Relaxed point defects in Mg2SnGeP4 (I-4)

Each is one defect in a periodic cell, named by the atoms that it adds and removes. Nearby atoms may have rearranged, and its site needn't be the most stable one. Unless it was free, the lattice is the bulk crystal's, which may come from another functional.

One P vacancy (Ge6Mg12P23Sn6, charge +3), relaxed in r2SCAN:
47
Lattice="2.9134 -8.7402 -5.5407 2.9134 8.7402 -5.5407 8.7402 -2.9134 5.5407" pbc="T T T"
Mg 5.809 -3.008 -8.388
P 7.449 -1.457 -7.062
P 4.287 -4.452 -6.976
P 4.274 1.328 -7.044
Sn 5.597 -0.403 -5.893
Sn 5.758 -5.815 -5.486
Mg 8.737 -2.961 -5.49
P 10.347 -1.6 -4.154
P 4.541 4.242 -4.185
P 4.424 -7.397 -4.091
P 7.187 -4.321 -4.07
P 13.033 -4.326 -4.107
P 4.474 -1.511 -4.043
Ge 5.827 -8.715 -2.815
Mg 2.915 -5.83 -2.792
Ge 11.641 -2.987 -2.814
Ge 5.85 -2.943 -2.782
Mg 2.87 0.076 -2.797
Mg 8.724 -5.854 -2.721
Mg 9.02 -0.271 -2.551
Ge 5.567 3.265 -2.438
P 4.42 -4.25 -1.466
P 1.383 -1.53 -1.469
P 7.164 -1.543 -1.453
P 10.292 1.577 -1.462
P 7.293 4.284 -1.456
P 10.306 -10.073 -1.433
P 7.16 -7.429 -1.401
P 10.261 -4.266 -1.438
P 4.44 1.59 -1.421
Mg 6.062 -5.598 -0.189
Sn 8.777 -8.733 0.006
Mg 11.615 -5.829 0.004
Sn 8.74 -2.887 0.019
Sn 2.956 -2.819 -0.02
Mg 5.852 0.041 0.007
Mg 11.639 -0.034 -0.017
Mg 11.634 5.807 -0.025
Sn 8.742 2.845 0.059
P 4.298 -1.32 1.445
P 10.083 -1.322 1.44
P 10.099 -7.195 1.472
P 7.388 -4.411 1.509
P 7.355 1.369 1.497
Ge 8.765 -5.815 2.766
Mg 5.854 -2.811 2.76
Ge 8.741 0.018 2.788

One P vacancy (Ge6Mg12P23Sn6, charge -3), relaxed in r2SCAN:
47
Lattice="2.9134 -8.7402 -5.5407 2.9134 8.7402 -5.5407 8.7402 -2.9134 5.5407" pbc="T T T"
Mg 5.894 -3.024 -8.362
Ge 8.723 -0.073 -8.336
Mg 5.764 2.884 -8.232
P 7.34 -1.413 -7.053
P 4.263 -4.452 -6.972
P 4.311 1.265 -6.901
Mg 2.97 2.933 -5.573
Sn 5.806 5.783 -5.555
Sn 5.797 -5.856 -5.522
Mg 8.715 -2.853 -5.518
Mg 2.919 -2.845 -5.523
Sn 11.569 -0.009 -5.529
Sn 6.152 0.199 -5.394
Mg 8.575 2.542 -5.285
P 4.417 -7.385 -4.056
P 7.171 -4.295 -4.08
P 13.08 -4.33 -4.053
P 4.559 -1.522 -4.115
P 4.597 4.184 -4.077
P 10.209 -1.47 -4.013
Mg 8.62 0.322 -3.06
Mg 8.725 -5.827 -2.761
Ge 11.669 -2.889 -2.777
Mg 2.991 0.017 -2.797
Ge 6.141 2.737 -2.82
Mg 8.718 5.783 -2.775
Ge 5.806 -2.944 -2.744
P 7.211 -1.451 -1.576
P 7.145 -7.39 -1.484
P 1.38 -1.549 -1.506
P 4.452 1.62 -1.453
P 10.254 1.569 -1.462
P 10.258 -10.101 -1.45
P 10.246 -4.239 -1.448
P 4.494 -4.37 -1.348
P 7.202 4.336 -1.347
Mg 5.802 0.032 -0.054
Sn 8.699 -2.838 -0.041
Sn 8.781 2.965 0.021
Mg 11.65 5.801 -0.012
P 7.28 -4.518 1.334
P 10.078 -7.193 1.44
P 4.291 -1.384 1.395
P 10.12 -1.337 1.438
P 7.387 1.381 1.439
Ge 8.679 -5.804 2.722
Ge 8.739 0.004 2.771

One P vacancy (Ge6Mg12P23Sn6, charge +1), loosely relaxed in r2SCAN:
47
Lattice="2.9134 -8.7402 -5.5407 2.9134 8.7402 -5.5407 8.7402 -2.9134 5.5407" pbc="T T T"
Mg 5.795 -2.885 -8.256
Ge 8.732 -0.048 -8.303
Mg 5.787 2.884 -8.318
P 4.281 -4.487 -6.981
P 7.369 -1.361 -6.977
P 4.373 1.321 -6.912
Sn 5.782 -5.828 -5.491
Mg 2.969 -2.865 -5.528
Mg 8.719 -2.894 -5.521
Sn 6.145 0.206 -5.342
P 4.421 4.284 -4.161
P 4.455 -7.409 -4.076
P 7.197 -4.316 -4.073
P 13.028 -4.305 -4.108
P 10.373 -1.601 -4.103
P 4.587 -1.486 -4.144
Mg 2.93 -0.039 -2.86
Ge 5.812 -2.922 -2.796
Mg 8.796 -0.144 -2.807
Mg 8.736 -5.846 -2.736
Ge 11.728 -2.94 -2.701
Ge 5.563 3.179 -2.547
P 10.286 -10.111 -1.459
P 4.418 -4.286 -1.464
P 1.357 -1.556 -1.496
P 7.172 -1.552 -1.478
P 4.423 1.546 -1.452
P 10.212 1.544 -1.541
P 7.221 4.271 -1.468
P 7.193 -7.432 -1.437
P 10.285 -4.283 -1.441
Mg 5.852 -5.826 -0.094
Mg 11.595 -0.054 -0.089
Sn 8.776 -8.748 0.004
Sn 2.913 -2.876 -0.034
Sn 8.724 -2.918 -0.025
Mg 5.84 0.008 -0.008
Sn 8.737 2.868 0.032
P 10.123 -7.179 1.43
P 7.338 -4.476 1.431
P 4.273 -1.361 1.421
P 10.083 -1.384 1.434
P 7.367 1.351 1.473
Ge 8.733 -5.84 2.727
Mg 5.831 -2.874 2.729
Ge 8.747 -0.02 2.771
Mg 8.744 -2.929 5.52

One P vacancy (Ge6Mg12P23Sn6, charge -1), loosely relaxed in r2SCAN:
47
Lattice="2.9134 -8.7402 -5.5407 2.9134 8.7402 -5.5407 8.7402 -2.9134 5.5407" pbc="T T T"
Mg 5.823 0 -11.075
Mg 5.854 -3.005 -8.353
Ge 8.733 -0.076 -8.331
Mg 5.779 2.869 -8.292
P 7.359 -1.443 -7.081
P 4.272 -4.474 -6.98
P 4.322 1.305 -6.903
Sn 5.845 -5.861 -5.569
Mg 2.963 -2.855 -5.525
Mg 8.7 -2.868 -5.503
Sn 11.654 0.004 -5.525
Sn 6.182 0.147 -5.472
Mg 8.569 2.807 -5.49
Sn 5.776 5.816 -5.543
P 4.47 -7.385 -4.082
P 7.176 -4.309 -4.081
P 13.037 -4.291 -4.053
P 4.582 -1.475 -4.149
P 10.309 -1.529 -4.054
P 4.534 4.207 -4.103
Ge 5.794 -2.936 -2.8
Mg 2.989 0.013 -2.803
Mg 8.707 -0.009 -2.784
Ge 6.124 2.844 -2.841
Mg 8.696 -5.854 -2.741
Ge 11.685 -2.915 -2.712
Mg 8.712 5.834 -2.747
P 10.271 -10.093 -1.45
P 1.365 -1.533 -1.49
P 7.152 -1.545 -1.483
P 4.507 1.615 -1.515
P 10.213 1.583 -1.48
P 7.126 -7.415 -1.399
P 4.414 -4.291 -1.439
P 10.253 -4.281 -1.441
P 7.185 4.384 -1.356
Sn 8.696 -2.908 -0.015
Mg 5.786 0.043 -0.043
Mg 11.655 -0.003 -0.026
Sn 8.708 2.992 0.02
P 10.111 -7.173 1.445
P 7.297 -4.495 1.419
P 4.291 -1.378 1.4
P 10.076 -1.378 1.447
P 7.362 1.377 1.444
Ge 8.717 -5.817 2.745
Ge 8.727 0.008 2.767

One P vacancy (Ge6Mg12P23Sn6, charge +2, atomic moments summing to 0.5 μB), relaxed in r2SCAN:
47
Lattice="2.9134 -8.7402 -5.5407 2.9134 8.7402 -5.5407 8.7402 -2.9134 5.5407" pbc="T T T"
Mg 5.783 -2.94 -8.324
Mg 5.797 2.894 -8.325
P 7.402 -1.423 -7.052
P 4.283 -4.473 -6.979
P 4.302 1.321 -6.997
Sn 5.904 -0.042 -5.585
Sn 5.769 -5.815 -5.483
Mg 2.93 -2.884 -5.543
Mg 8.728 -2.924 -5.529
P 4.472 4.264 -4.174
P 4.446 -7.4 -4.078
P 7.199 -4.312 -4.075
P 13.027 -4.318 -4.119
P 10.365 -1.611 -4.142
P 4.514 -1.508 -4.086
Ge 5.827 -8.762 -2.793
Ge 11.679 -2.981 -2.764
Ge 5.829 -2.931 -2.792
Mg 2.898 0.011 -2.818
Mg 8.724 -5.849 -2.729
Mg 8.939 -0.244 -2.647
Ge 5.546 3.236 -2.482
P 4.412 -4.266 -1.473
P 7.166 -1.557 -1.456
P 1.366 -1.547 -1.473
P 10.252 1.56 -1.5
P 7.259 4.269 -1.47
P 10.297 -10.092 -1.44
P 7.176 -7.437 -1.419
P 10.267 -4.278 -1.439
P 4.427 1.571 -1.433
Mg 5.979 -5.684 -0.16
Mg 11.614 -0.051 -0.055
Sn 8.781 -8.736 0.008
Sn 8.737 -2.904 0.005
Sn 2.934 -2.849 -0.023
Mg 5.847 0.029 -0.004
Sn 8.734 2.852 0.044
P 10.117 -7.18 1.447
P 10.085 -1.354 1.445
P 4.294 -1.342 1.426
P 7.368 -4.439 1.478
P 7.358 1.359 1.487
Ge 8.753 -5.83 2.748
Mg 5.845 -2.839 2.748
Ge 8.74 -0.002 2.783
Mg 8.736 -2.926 5.525

One P vacancy (Ge6Mg12P23Sn6, charge -2, atomic moments summing to 0.4 μB), loosely relaxed in r2SCAN:
47
Lattice="2.9134 -8.7402 -5.5407 2.9134 8.7402 -5.5407 8.7402 -2.9134 5.5407" pbc="T T T"
Mg 5.865 -3.006 -8.355
Ge 8.732 -0.072 -8.33
Mg 5.782 2.878 -8.259
P 7.351 -1.43 -7.068
P 4.267 -4.469 -6.977
P 4.315 1.285 -6.909
Mg 2.934 2.917 -5.574
Sn 5.83 -5.854 -5.545
Mg 2.944 -2.853 -5.525
Mg 8.714 -2.857 -5.508
Sn 11.617 -0.001 -5.525
Sn 5.797 5.788 -5.547
Sn 6.162 0.167 -5.437
Mg 8.555 2.62 -5.326
P 4.453 -7.383 -4.074
P 7.175 -4.295 -4.079
P 13.045 -4.299 -4.056
P 4.575 -1.507 -4.127
P 4.552 4.197 -4.086
P 10.259 -1.492 -4.031
Mg 8.616 0.228 -2.996
Mg 8.704 -5.842 -2.751
Ge 5.803 -2.944 -2.755
Mg 2.993 0.009 -2.8
Ge 6.127 2.792 -2.828
Mg 8.718 5.81 -2.764
Ge 11.668 -2.897 -2.744
P 10.265 -10.096 -1.45
P 1.381 -1.545 -1.49
P 7.198 -1.482 -1.548
P 4.484 1.612 -1.484
P 10.233 1.577 -1.477
P 7.137 -7.402 -1.437
P 4.472 -4.353 -1.368
P 10.249 -4.266 -1.445
P 7.194 4.358 -1.354
Sn 8.695 -2.868 -0.04
Mg 5.8 0.029 -0.049
Sn 8.744 2.974 0.017
Mg 11.653 5.816 -0.004
P 10.103 -7.182 1.446
P 7.299 -4.497 1.375
P 4.289 -1.383 1.396
P 10.094 -1.368 1.445
P 7.371 1.38 1.443
Ge 8.706 -5.805 2.736
Ge 8.73 0.004 2.765

One Mg vacancy (Ge6Mg11P24Sn6, charge -2), loosely relaxed in r2SCAN:
47
Lattice="2.9134 -8.7402 -5.5407 2.9134 8.7402 -5.5407 8.7402 -2.9134 5.5407" pbc="T T T"
Mg 5.797 -2.817 -8.432
P 4.314 -4.427 -7.044
P 7.357 -1.346 -7.01
P 4.267 1.35 -7.012
Mg 8.733 -2.909 -5.57
Sn 5.766 -5.849 -5.533
Sn 5.797 -0.006 -5.547
P 4.389 -7.549 -4.296
P 13.1 -4.113 -4.271
P 7.171 -4.284 -4.113
P 4.425 -1.529 -4.054
P 10.276 -1.539 -4.095
P 7.178 1.535 -4.097
P 4.477 4.285 -4.098
Mg 2.95 -5.944 -2.893
Ge 5.804 -8.701 -2.832
Mg 8.727 -5.828 -2.779
Ge 11.674 -2.96 -2.836
Ge 5.813 -2.932 -2.778
Mg 8.732 -0.005 -2.766
Ge 5.824 2.913 -2.768
Mg 2.805 -0.035 -2.651
P 7.199 -7.39 -1.454
P 4.439 -4.315 -1.487
P 10.278 -4.276 -1.458
P 10.27 1.549 -1.453
P 7.186 -1.574 -1.436
P 4.443 1.562 -1.442
P 7.214 4.258 -1.442
P 10.459 -10.161 -1.272
P 1.226 -1.495 -1.245
Sn 8.775 -8.78 -0.035
Mg 5.841 -5.824 0.006
Mg 11.653 -5.846 -0.009
Sn 2.911 -2.896 -0.024
Sn 8.748 -2.925 0.024
Mg 5.81 0 0.015
Mg 11.651 -0.005 -0.004
Sn 8.791 2.949 0.043
P 7.382 1.379 1.445
P 10.107 -7.214 1.451
P 7.397 -4.475 1.485
P 4.313 -1.408 1.499
P 10.099 -1.362 1.47
Ge 8.808 -5.819 2.83
Ge 8.697 -0.011 2.815
Mg 5.938 -2.879 2.887

One Mg vacancy (Ge6Mg11P24Sn6, charge -1, atomic moments summing to 0.5 μB), relaxed in r2SCAN:
47
Lattice="2.9134 -8.7402 -5.5407 2.9134 8.7402 -5.5407 8.7402 -2.9134 5.5407" pbc="T T T"
Mg 5.816 -2.816 -8.434
P 4.344 -4.423 -7.01
P 7.36 -1.342 -7.02
P 4.266 1.358 -7.013
Mg 8.734 -2.898 -5.57
Sn 5.796 -0.007 -5.554
Sn 5.804 -5.85 -5.496
Mg 2.918 -2.924 -5.538
Sn 11.648 0.016 -5.519
Mg 2.919 2.916 -5.545
Mg 8.751 2.907 -5.532
P 4.392 -7.516 -4.281
P 13.09 -4.098 -4.27
P 7.197 -4.266 -4.098
P 4.442 -1.533 -4.054
P 10.284 -1.541 -4.087
P 7.174 1.531 -4.099
P 4.483 4.291 -4.097
Mg 2.964 -5.935 -2.857
Ge 5.795 -8.702 -2.83
Mg 8.745 -5.822 -2.776
Ge 11.672 -2.957 -2.815
Ge 5.816 -2.933 -2.766
Mg 8.724 -0.005 -2.763
Ge 5.812 2.893 -2.769
Mg 2.833 -0.043 -2.655
Mg 8.772 5.737 -2.735
P 7.2 -7.383 -1.471
P 4.446 -4.313 -1.469
P 10.274 -10.103 -1.449
P 10.283 -4.277 -1.446
P 7.185 -1.566 -1.432
P 10.271 1.546 -1.449
P 4.445 1.553 -1.431
P 7.183 4.23 -1.425
P 1.227 -1.481 -1.274
Sn 2.898 -2.892 -0.04
Sn 8.743 -2.924 0.017
Mg 5.814 -0.009 0.025
Sn 8.796 2.947 0.047
P 10.128 -7.218 1.472
P 7.424 -4.506 1.471
P 4.29 -1.405 1.493
P 10.118 -1.377 1.469
P 7.395 1.357 1.463
Ge 8.817 -5.829 2.839
Ge 8.782 0.012 2.801

One Ge vacancy (Ge5Mg12P24Sn6, charge -4), relaxed in r2SCAN:
47
Lattice="2.9134 -8.7402 -5.5407 2.9134 8.7402 -5.5407 8.7402 -2.9134 5.5407" pbc="T T T"
Mg 5.819 0.001 -11.061
Mg 5.918 -3.028 -8.39
Ge 8.734 -0.047 -8.308
Mg 5.79 2.92 -8.202
P 4.277 -4.479 -6.976
P 7.411 -1.459 -7.013
P 4.299 1.324 -6.871
Sn 5.825 -5.993 -5.601
Mg 8.858 -3.044 -5.627
Mg 2.921 -2.921 -5.538
Sn 6.022 -0.002 -5.474
Sn 11.626 -0.014 -5.545
Sn 5.673 5.843 -5.497
Mg 8.611 2.813 -5.439
Mg 3.021 3.041 -5.45
P 7.143 -4.314 -4.152
P 4.497 -1.551 -4.12
P 10.311 -1.578 -4.059
P 4.399 -7.37 -3.993
P 13.079 -4.304 -4.008
P 7.105 1.535 -3.957
P 4.623 4.25 -4.014
Mg 8.727 -5.832 -2.844
Ge 5.808 -2.957 -2.781
Mg 8.717 0.037 -2.846
Mg 2.992 0.082 -2.756
Ge 11.72 -2.913 -2.73
Ge 11.619 2.934 -2.749
Mg 8.651 5.789 -2.712
P 4.465 1.689 -1.581
P 7.185 4.158 -1.566
P 10.274 -10.098 -1.47
P 7.185 -7.357 -1.455
P 10.271 -4.283 -1.458
P 1.361 -1.459 -1.541
P 7.175 -1.546 -1.469
P 4.426 -4.243 -1.386
P 10.287 1.546 -1.431
Mg 5.718 0.119 -0.132
Sn 8.74 3.066 -0.074
Sn 8.711 -2.899 -0.014
P 7.351 -4.461 1.429
P 4.281 -1.342 1.401
P 10.092 -1.335 1.412
P 7.401 1.398 1.37
P 10.082 -7.197 1.465
Ge 8.725 0.036 2.742

One Ge vacancy (Ge5Mg12P24Sn6, charge -3, atomic moments summing to 0.5 μB), relaxed in r2SCAN:
47
Lattice="2.9134 -8.7402 -5.5407 2.9134 8.7402 -5.5407 8.7402 -2.9134 5.5407" pbc="T T T"
Mg 5.82 -0.012 -11.047
Mg 5.944 -3.056 -8.312
Ge 8.734 -0.046 -8.303
Mg 5.797 2.926 -8.234
P 4.281 -4.489 -6.963
P 7.417 -1.435 -6.969
P 4.279 1.331 -6.934
Sn 5.82 -5.995 -5.58
Mg 8.867 -3.048 -5.613
Mg 2.922 -2.902 -5.551
Sn 5.94 0.029 -5.517
Sn 11.641 -0.016 -5.543
Mg 8.669 2.879 -5.502
Mg 2.968 2.961 -5.492
Sn 5.755 5.805 -5.516
P 7.147 -4.314 -4.155
P 4.48 -1.523 -4.117
P 10.286 -1.546 -4.059
P 4.628 4.153 -4.064
P 4.401 -7.383 -3.991
P 13.093 -4.327 -3.993
P 7.062 1.66 -4.04
Mg 8.724 -5.836 -2.841
Ge 5.83 -2.925 -2.813
Ge 11.691 -2.924 -2.756
Mg 8.667 0.091 -2.805
Ge 11.633 2.923 -2.756
Mg 2.968 0.064 -2.711
Mg 8.684 5.787 -2.693
P 4.445 1.686 -1.566
P 7.208 4.161 -1.555
P 10.288 -10.104 -1.454
P 7.192 -7.372 -1.452
P 10.262 -4.28 -1.469
P 1.364 -1.513 -1.486
P 7.161 -1.524 -1.466
P 4.458 -4.237 -1.442
P 10.278 1.558 -1.426
Mg 5.703 0.12 -0.108
Sn 8.718 -2.887 -0.025
Sn 8.736 3.058 -0.047
P 7.373 -4.445 1.434
P 4.288 -1.365 1.429
P 10.085 -1.359 1.439
P 7.4 1.386 1.382
P 10.094 -7.19 1.453
Ge 8.725 0.03 2.755

One Sn vacancy (Ge6Mg12P24Sn5, charge -4), relaxed in r2SCAN:
47
Lattice="2.9134 -8.7402 -5.5407 2.9134 8.7402 -5.5407 8.7402 -2.9134 5.5407" pbc="T T T"
Mg 5.857 -0.016 -11.047
Ge 8.744 -0.139 -8.258
Mg 5.906 -2.73 -8.173
Mg 5.753 2.724 -8.128
P 4.281 -4.435 -6.993
P 7.28 -1.103 -6.847
P 4.325 1.164 -6.779
Sn 5.813 -5.858 -5.555
Mg 8.59 -2.8 -5.609
Mg 2.983 2.886 -5.606
Sn 11.629 -0.005 -5.515
Sn 5.842 5.79 -5.548
Mg 2.976 -2.848 -5.448
Mg 8.668 2.774 -5.438
P 4.687 -1.503 -4.262
P 6.938 1.475 -4.233
P 7.165 -4.315 -4.091
P 10.209 -1.525 -4.115
P 4.502 -7.401 -4.05
P 12.985 -4.233 -4.039
P 4.43 4.351 -4.038
Mg 3.09 -0.077 -2.951
Mg 8.572 0.1 -2.927
Mg 8.744 -5.829 -2.79
Ge 5.69 -2.937 -2.835
Ge 5.931 2.928 -2.836
Ge 11.681 2.892 -2.761
Ge 11.655 -2.754 -2.685
P 7.228 -7.386 -1.471
P 10.282 -4.285 -1.469
P 7.19 -1.601 -1.519
P 1.419 -1.525 -1.482
P 10.255 1.546 -1.467
P 4.465 1.588 -1.505
P 10.294 -10.109 -1.436
P 4.461 -4.376 -1.397
P 7.173 4.36 -1.387
Mg 5.858 0.008 -0.104
Sn 8.731 -2.918 -0.038
Sn 8.765 2.982 -0.012
P 7.397 -4.49 1.44
P 4.354 -1.375 1.371
P 10.117 -1.376 1.434
P 7.408 1.37 1.414
P 10.145 -7.242 1.484
Mg 5.831 -2.928 2.759
Ge 8.766 -0.008 2.767

One Sn vacancy (Ge6Mg12P24Sn5, charge -3, atomic moments summing to 0.5 μB), loosely relaxed in r2SCAN:
47
Lattice="2.9134 -8.7402 -5.5407 2.9134 8.7402 -5.5407 8.7402 -2.9134 5.5407" pbc="T T T"
Ge 8.728 -0.085 -8.283
Mg 5.867 -2.784 -8.207
Mg 5.856 2.794 -8.209
P 4.27 -4.44 -6.987
P 7.216 -1.101 -6.899
P 4.371 1.219 -6.907
Sn 5.842 -5.832 -5.574
Mg 8.577 -2.774 -5.556
Sn 11.64 -0.007 -5.523
Mg 2.991 2.866 -5.515
Sn 5.837 5.788 -5.547
Mg 2.975 -2.865 -5.427
Mg 8.678 2.793 -5.426
P 4.65 -1.49 -4.253
P 6.955 1.49 -4.233
P 4.517 -7.382 -4.099
P 7.155 -4.29 -4.077
P 13.005 -4.273 -4.089
P 10.239 -1.511 -4.073
P 4.453 4.339 -4.026
Mg 3.069 -0.096 -2.905
Mg 8.569 0.106 -2.897
Mg 8.737 -5.826 -2.791
Ge 5.685 -2.903 -2.834
Ge 5.942 2.922 -2.822
Mg 8.744 5.807 -2.78
Ge 11.667 -2.864 -2.743
Ge 11.677 2.881 -2.749
P 7.217 -7.38 -1.459
P 10.287 -4.301 -1.454
P 7.181 -1.59 -1.505
P 1.407 -1.542 -1.468
P 10.273 1.509 -1.452
P 4.472 1.584 -1.504
P 10.291 -10.107 -1.448
P 4.488 -4.347 -1.386
P 7.16 4.377 -1.376
Mg 5.836 0.003 -0.078
Sn 8.725 -2.918 -0.034
Mg 0.031 -0.006 0.011
Sn 8.743 2.951 -0.029
P 7.404 -4.494 1.45
P 4.319 -1.379 1.403
P 7.397 1.365 1.42
P 10.132 -7.249 1.49
P 10.113 -1.403 1.456
Ge 8.764 -0.006 2.763

One interstitial P atom (Ge6Mg12P25Sn6, charge +1), loosely relaxed in r2SCAN:
49
Lattice="2.9134 -8.7402 -5.5407 2.9134 8.7402 -5.5407 8.7402 -2.9134 5.5407" pbc="T T T"
Mg 5.836 -2.848 -8.326
Mg 5.831 2.905 -8.271
Ge 8.624 0.122 -8.246
P 4.309 -4.412 -6.991
P 7.342 -1.319 -6.959
P 4.284 1.381 -6.959
Sn 5.83 -5.795 -5.543
Mg 8.733 -2.869 -5.533
Sn 5.793 0.006 -5.506
Sn 11.581 0.062 -5.452
Mg 2.914 2.923 -5.532
Mg 8.747 2.883 -5.521
Sn 5.839 5.745 -5.526
P 4.406 -7.319 -4.136
P 7.194 -4.274 -4.103
P 13.045 -4.189 -4.087
P 4.454 -1.559 -4.079
P 10.274 -1.531 -4.051
P 7.166 1.551 -4.072
P 4.451 4.282 -4.056
Mg 8.762 -5.808 -2.798
Ge 5.831 -2.923 -2.789
Mg 2.907 -0.019 -2.79
Mg 8.742 0.032 -2.761
Ge 5.806 2.899 -2.761
Mg 8.804 5.396 -2.813
Ge 11.657 -2.883 -2.741
Ge 11.74 2.853 -2.744
P 10.177 -10.014 -1.49
P 7.197 -7.331 -1.455
P 10.281 -4.254 -1.452
P 7.21 -1.563 -1.503
P 4.394 1.568 -1.482
P 4.5 -4.288 -1.426
P 1.42 -1.566 -1.42
P 10.306 1.567 -1.443
P 7.148 4.254 -1.407
Mg 5.882 0.083 -0.179
Mg 11.638 -5.806 -0.012
Sn 8.727 -2.889 -0.013
Sn 8.824 2.981 0.01
P 7.517 -4.585 1.4
P 7.42 1.434 1.374
P 10.165 -7.223 1.467
P 10.109 -1.375 1.452
P 4.181 -1.238 1.526
P 6.177 -0.927 2.141
Ge 8.845 0.094 2.708
Mg 8.741 -2.927 5.489

One interstitial P atom (Ge6Mg12P25Sn6, charge +3), loosely relaxed in r2SCAN:
49
Lattice="2.9134 -8.7402 -5.5407 2.9134 8.7402 -5.5407 8.7402 -2.9134 5.5407" pbc="T T T"
Mg 5.9 -2.52 -8.196
P 4.359 -4.674 -7.135
P 4.409 1.272 -7.092
P 7.497 -1.274 -6.839
Sn 5.898 -5.945 -5.472
Mg 8.782 -2.945 -5.469
Mg 14.525 -2.913 -5.542
Sn 5.868 0.033 -5.481
Sn 11.572 0.052 -5.522
P 4.437 -7.404 -4.091
P 7.129 -4.266 -4.093
P 12.979 -4.288 -4.113
P 4.455 -1.538 -4.14
P 10.274 -1.5 -4.064
P 7.166 1.659 -4.107
P 4.321 4.213 -3.921
P 2.141 3.885 -3.715
Mg 2.944 -5.797 -2.83
Mg 8.712 -5.782 -2.795
Ge 5.767 -2.903 -2.779
Ge 11.656 -2.88 -2.837
Mg 2.952 -0.034 -2.765
Mg 8.676 0.045 -2.838
Mg 8.666 5.728 -2.771
Ge 5.829 -8.687 -2.733
Ge 5.821 2.81 -2.638
P 10.29 1.589 -1.604
P 7.195 -7.306 -1.456
P 10.305 -4.228 -1.53
P 1.298 -1.508 -1.507
P 7.153 -1.503 -1.509
P 10.109 -10.178 -1.375
P 4.387 -4.245 -1.427
P 4.465 1.438 -1.386
P 7.172 4.217 -1.385
Mg 11.813 0.019 -0.436
Sn 8.763 -2.84 -0.155
Mg 11.688 -5.758 -0.121
Sn 2.835 -2.803 -0.075
Mg 5.848 -5.724 -0.007
Sn 8.78 2.841 -0.008
Mg 5.783 -0.127 0.077
P 10.164 -7.183 1.349
P 7.464 -4.328 1.401
P 7.315 1.359 1.435
P 4.176 -1.45 1.527
P 10.099 -1.275 1.59
Ge 8.788 -5.793 2.635
Ge 8.435 -0.104 2.82

One interstitial P atom (Ge6Mg12P25Sn6, charge -1), loosely relaxed in r2SCAN:
49
Lattice="2.9134 -8.7402 -5.5407 2.9134 8.7402 -5.5407 8.7402 -2.9134 5.5407" pbc="T T T"
Mg 5.731 -2.942 -8.53
Ge 8.731 -0.086 -8.353
P 4.347 -4.524 -7.072
P 7.308 -1.423 -7.062
P 4.283 1.558 -6.78
Mg 3.048 -2.83 -5.762
Sn 11.661 -0.071 -5.57
Sn 5.883 0.02 -5.575
Sn 5.791 -5.9 -5.539
Mg 8.685 -2.884 -5.526
Mg 8.754 2.88 -5.521
Mg 2.916 3.06 -5.295
P 4.408 -7.555 -4.19
P 4.511 -1.541 -4.158
P 7.176 -4.335 -4.089
P 10.22 -1.456 -4.053
P 7.227 1.545 -4.046
P 4.614 4.318 -3.984
P 12.803 -4.032 -3.719
Mg 2.975 0.038 -2.883
Mg 2.924 -5.904 -2.85
Ge 5.827 -2.924 -2.804
Mg 8.73 0.064 -2.711
Ge 5.904 2.905 -2.702
Mg 8.78 5.708 -2.712
Mg 8.642 -5.798 -2.593
Ge 11.539 -2.62 -2.522
P 10.733 1.333 -1.778
P 1.549 -1.601 -1.602
P 4.501 -4.344 -1.506
P 7.166 -1.538 -1.45
P 4.471 1.538 -1.454
P 10.308 -10.244 -1.376
P 7.13 -7.47 -1.418
P 10.212 -4.146 -1.366
P 7.189 4.274 -1.33
P 10.678 2.626 -0.073
Sn 2.99 -2.971 -0.044
Mg 5.795 -0.008 0.027
Mg 11.525 5.379 -0.049
Sn 8.638 -2.885 0.072
Sn 8.412 3.151 0.53
P 10.331 -7.252 1.144
P 7.428 -4.543 1.474
P 4.334 -1.456 1.467
P 10.032 -1.341 1.456
P 7.195 1.308 1.686
Ge 9.043 -5.92 2.519
Ge 8.691 -0.068 2.854

One interstitial P atom (Ge6Mg12P25Sn6, charge -3), relaxed in r2SCAN:
49
Lattice="2.9134 -8.7402 -5.5407 2.9134 8.7402 -5.5407 8.7402 -2.9134 5.5407" pbc="T T T"
Mg 5.779 -3.016 -8.442
Ge 8.759 -0.112 -8.369
Mg 5.809 2.786 -8.376
P 4.309 -4.602 -7.051
P 7.441 -1.486 -7.037
P 4.217 1.661 -6.683
Sn 5.857 -0.017 -5.708
Sn 5.829 -5.936 -5.553
Mg 8.86 -3.022 -5.58
Sn 11.645 -0.074 -5.576
Mg 8.747 2.864 -5.55
Sn 11.171 -5.192 -4.612
P 4.434 -7.562 -4.188
P 4.512 -1.576 -4.222
P 7.209 -4.345 -4.13
P 10.223 -1.469 -4.065
P 7.188 1.5 -4.146
P 4.573 4.323 -4.07
P 13.214 -3.862 -3.302
Ge 5.841 -2.947 -2.859
Mg 3.002 0.008 -2.929
Mg 8.702 0.071 -2.755
Ge 5.905 2.911 -2.828
Mg 8.715 -5.856 -2.705
Mg 8.736 5.684 -2.748
Ge 11.589 -2.57 -2.494
P 10.49 1.522 -1.658
P 1.527 -1.574 -1.611
P 7.16 -7.451 -1.462
P 4.49 -4.345 -1.538
P 7.172 -1.563 -1.485
P 4.489 1.527 -1.522
P 7.26 4.135 -1.477
P 10.216 -4.178 -1.444
P 10.269 -10.332 -1.317
Mg 11.741 -5.788 -0.233
Sn 2.973 -2.951 -0.076
Sn 8.677 -2.918 0.023
Mg 5.856 0.036 -0.007
P 10.486 2.855 0.05
Mg 11.511 5.339 0.044
Mg 11.502 0.269 0.245
P 10.273 -7.255 1.217
P 7.423 -4.536 1.434
P 4.359 -1.434 1.398
P 10.041 -1.383 1.458
P 7.287 1.218 1.664
Ge 8.96 -5.916 2.585
Ge 8.645 -0.171 2.868
